Relaxed structures from a DFT study of a stack of amorphous SiO2 between TaN(001) electrodes with 4.0 more O per nm²

They can include metastable forms and reference structures, such as a clean host or a free molecule. Learned potentials proposed many of the starting structures, and made any amorphous part.

A periodic cell (N65O104Si47Ta65), relaxed in r2SCAN:
281
Lattice="11.2093 0 0 0 11.2093 0 0.1542 0.5646 28.8184" pbc="T T T"
Ta 10.76 2.918 0.034
Ta 9.897 7.295 0.045
N 0.883 7.596 0.044
N 0.005 0.731 0.069
N 8.609 2.36 0.061
N 1.706 3.245 0.06
N 6.008 4.186 0.073
N 10.276 5.065 0.148
N 3.361 5.959 0.097
N 7.698 6.818 0.108
Ta 7.2 8.947 0.113
Ta 9.1 0.211 0.235
Ta 2.224 1.041 0.201
N 8.174 4.704 1.628
Ta 5.184 8.592 2.035
N 6.416 2.014 2.106
N 4.03 3.908 2.098
N 1.119 5.295 2.089
N 5.511 6.369 2.132
Ta 9.55 9.486 2.14
Ta 2.602 10.259 2.067
Ta 4.162 1.7 2.15
N 10.818 2.863 2.196
Ta 1.886 3.258 2.234
Ta 3.235 5.942 2.24
N 9.908 7.264 2.217
N 3.034 8.104 2.198
Ta 6.777 10.921 2.191
N 8.831 0.447 2.289
Ta 11.048 0.613 2.272
Ta 8.559 2.646 2.293
Ta 6.19 4.237 2.296
Ta 10.176 5.017 2.313
Ta 7.746 6.661 2.328
Ta 0.956 7.494 2.271
N 7.429 8.823 2.269
N 0.529 9.715 2.291
N 4.669 10.764 2.291
N 1.982 1.115 2.353
N 4.432 1.531 4.324
Ta 6.49 2.21 4.284
Ta 10.61 2.953 4.297
Ta 3.789 3.662 4.269
Ta 1.315 5.582 4.272
Ta 5.713 6.342 4.294
Ta 9.825 7.031 4.336
N 5.036 8.408 4.258
N 2.569 10.237 4.332
N 6.924 11.21 4.339
Ta 9.146 0.216 4.449
N 0.073 0.903 4.409
Ta 8.171 4.634 4.419
N 3.542 5.856 4.437
N 0.682 7.732 4.427
N 9.402 9.231 4.377
N 8.587 2.4 4.535
N 1.579 3.405 4.452
Ta 7.187 8.976 4.487
Ta 0.326 9.9 4.538
Ta 4.779 10.558 4.513
Ta 2.239 1.284 4.582
N 5.941 4.247 4.573
N 7.747 6.818 4.63
Ta 2.899 7.99 4.558
N 10.379 5.015 4.681
Ta 4.121 1.667 6.519
N 6.329 1.943 6.491
Ta 5.304 8.63 6.506
Ta 6.801 10.961 6.529
N 8.899 0.438 6.563
Ta 11.104 0.586 6.573
Ta 1.825 3.216 6.632
N 3.868 3.859 6.56
N 8.192 4.607 6.592
Ta 3.291 6.024 6.615
N 9.989 7.203 6.642
Ta 1.015 7.556 6.582
Ta 9.463 9.484 6.608
Ta 2.442 10.175 6.556
N 1.996 1.057 6.736
N 10.767 2.819 6.74
N 1.263 5.388 6.681
N 5.581 6.383 6.692
N 3.17 8.169 6.699
N 7.457 8.786 6.679
N 4.594 10.733 6.673
Ta 8.468 2.54 6.783
Ta 5.979 4.176 6.815
N 0.38 9.626 6.777
Ta 10.402 4.983 6.944
Ta 7.837 6.661 6.879
N 4.289 1.646 8.662
Ta 6.51 2.227 8.654
N 5.168 8.527 8.682
N 2.52 10.239 8.735
N 6.822 11.165 8.684
Ta 9.006 0.176 8.76
N 11.174 0.702 8.771
Ta 8.286 4.647 8.815
N 3.41 5.916 8.753
Ta 9.845 7.144 8.798
N 0.876 7.567 8.769
Ta 2.93 8.096 8.828
N 9.459 9.263 8.792
Ta 4.791 10.625 8.804
Ta 2.166 1.227 8.891
N 8.688 2.443 8.922
N 1.793 3.32 8.852
Ta 4.066 3.838 8.891
Ta 7.279 8.965 8.888
Ta 10.778 2.953 9.041
Ta 5.628 6.352 8.974
Ta 0.387 9.818 8.951
N 6.194 4.316 9.082
Ta 1.18 5.36 9.082
N 7.716 6.82 9.101
N 10.29 5.079 9.288
O 8.736 11.326 10.632
O 3.164 8.314 10.694
O 4.621 10.846 10.709
O 2.437 1.101 10.777
O 4.2 3.687 10.825
O 5.205 6.673 10.848
O 7.053 9.034 10.767
O 0.204 9.516 10.837
O 11.004 2.46 10.988
O 1.476 5.479 11.029
O 9.518 7.684 11.445
Si 3.643 0.499 11.679
O 6.73 3.161 11.736
O 9.137 3.889 11.74
Si 4.198 7.608 11.723
Si 5.112 3.133 12.028
Si 10.488 8.947 12.026
O 7.544 5.744 12.183
Si 8.552 11.22 12.211
Si 10.056 2.646 12.27
Si 6.607 9.196 12.313
O 4.551 1.652 12.375
Si 2.016 5.66 12.548
O 5.073 8.723 12.541
Si 7.767 4.168 12.556
Si 8.48 6.995 12.602
O 9.008 1.458 12.714
O 3.207 6.772 12.683
O 9.597 10.092 12.707
O 7.065 10.723 12.699
O 2.933 10.755 12.781
O 7.526 8.159 13.161
O 5.201 4.114 13.308
O 2.686 4.374 13.266
O 0.117 8.349 13.261
O 0.825 5.934 13.604
O 10.547 3.023 13.797
O 9.481 6.507 13.759
O 8.117 3.926 14.14
Si 10.983 7.007 14.114
Si 3.949 4.455 14.267
Si 2.507 10.75 14.311
O 1.026 11.398 14.744
Si 9.381 3.201 14.944
O 4.443 5.75 15.116
O 2.118 9.353 15.141
O 3.675 11.472 15.188
O 3.713 3.249 15.308
O 8.731 1.864 15.63
O 10.976 7.228 15.704
O 6.141 2.24 15.8
Si 1.03 10.299 15.995
O 10.057 3.981 16.22
Si 4.793 2.855 16.44
Si 7.428 1.599 16.542
O 10.848 9.665 16.507
Si 4.829 5.75 16.705
O 7.113 11.226 16.747
O 8.607 7.977 16.765
Si 10.236 8.153 16.807
Si 3.533 11.476 16.818
O 6.07 6.779 16.98
O 1.981 11.021 17.15
O 5.249 4.238 17.171
O 4.042 1.733 17.337
O 3.398 6.022 17.425
O 4.583 10.419 17.44
Si 10.804 3.671 17.64
O 1.03 4.485 17.686
Si 7.262 7.67 17.676
O 10.948 2.029 17.807
Si 6.134 10.562 17.879
O 7.551 2.268 18.042
O 6.653 9.076 18.15
O 10.741 7.711 18.253
Si 2.296 5.301 18.372
O 9.911 4.161 18.92
O 1.955 1.868 19.003
O 7.747 6.922 19.018
Si 0.471 1.275 19.062
O 1.727 6.549 19.217
O 6.213 11.542 19.171
O 3.122 4.225 19.273
O 0.496 10.884 19.349
Si 7.16 1.625 19.486
Si 0.33 7.263 19.578
Si 2.746 2.834 20.003
O 8.524 1.097 20.188
O 11.016 1.808 20.434
O 3.983 1.893 20.419
Si 9.805 4.843 20.394
O 10.679 6.179 20.364
O 6.372 2.635 20.519
O 0.568 8.542 20.503
Si 7.863 6.796 20.622
O 8.285 5.248 20.824
Si 0.455 10.111 20.799
O 7.691 10.077 21.114
O 1.795 3.252 21.262
O 6.607 7.552 21.424
O 8.932 7.805 21.396
Si 8.795 11.242 21.376
Si 5.165 2.056 21.493
O 10.253 10.552 21.475
Si 0.278 2.791 21.6
O 10.401 3.97 21.609
O 1.706 10.384 21.822
Si 7.679 8.709 21.964
O 5.959 0.868 22.272
O 8.512 0.747 22.816
O 4.277 2.654 22.757
O 0.244 1.992 22.983
Si 2.265 10.265 23.352
Si 7.067 1.066 23.455
O 7.668 9.229 23.487
O 3.492 11.349 23.511
O 2.812 8.821 23.89
Si 3.71 1.701 23.984
O 7.078 2.561 24.097
O 0.972 10.53 24.279
Si 0.73 2.259 24.488
O 2.292 1.958 24.682
O 0.766 3.851 24.733
O 6.621 11.308 24.654
O 8.585 7.547 24.924
Si 8.385 9.142 24.945
O 5.736 4.613 25.03
O 3.957 6.661 24.977
O 5.115 9.091 25.001
O 9.674 10.111 25.049
Si 3.72 8.273 25.13
O 4.745 2.066 25.171
O 10.473 5.777 25.176
Si 6.05 3.033 25.274
O 11.009 1.288 25.417
Si 11.088 10.852 25.403
Si 5.96 10.273 25.69
Si 0.279 4.784 25.931
Si 4.823 5.637 25.905
Si 9.361 6.618 25.951
O 7.369 9.531 26.23
O 3.122 8.547 26.64
O 8.411 5.548 26.708
O 6.657 2.774 26.767
O 1.274 5.707 26.836
O 5.117 11.037 26.801
O 3.986 4.626 26.876
O 5.691 6.628 26.87
O 0.371 10.383 26.856
O 10.816 3.712 26.962
O 10.049 7.66 26.974
Ta 8.252 4.922 28.495
Ta 3.188 8.712 28.555
N 5.308 8.963 28.584
N 2.672 10.735 28.637
N 4.462 2.111 28.727
Ta 6.532 2.584 28.68
Ta 1.395 6.007 28.743
N 9.487 9.917 28.727
Ta 3.952 4.292 28.783
Ta 5.808 6.94 28.758
Ta 0.457 10.282 28.781
Ta 4.89 11.085 28.754
N 7.042 11.708 28.803
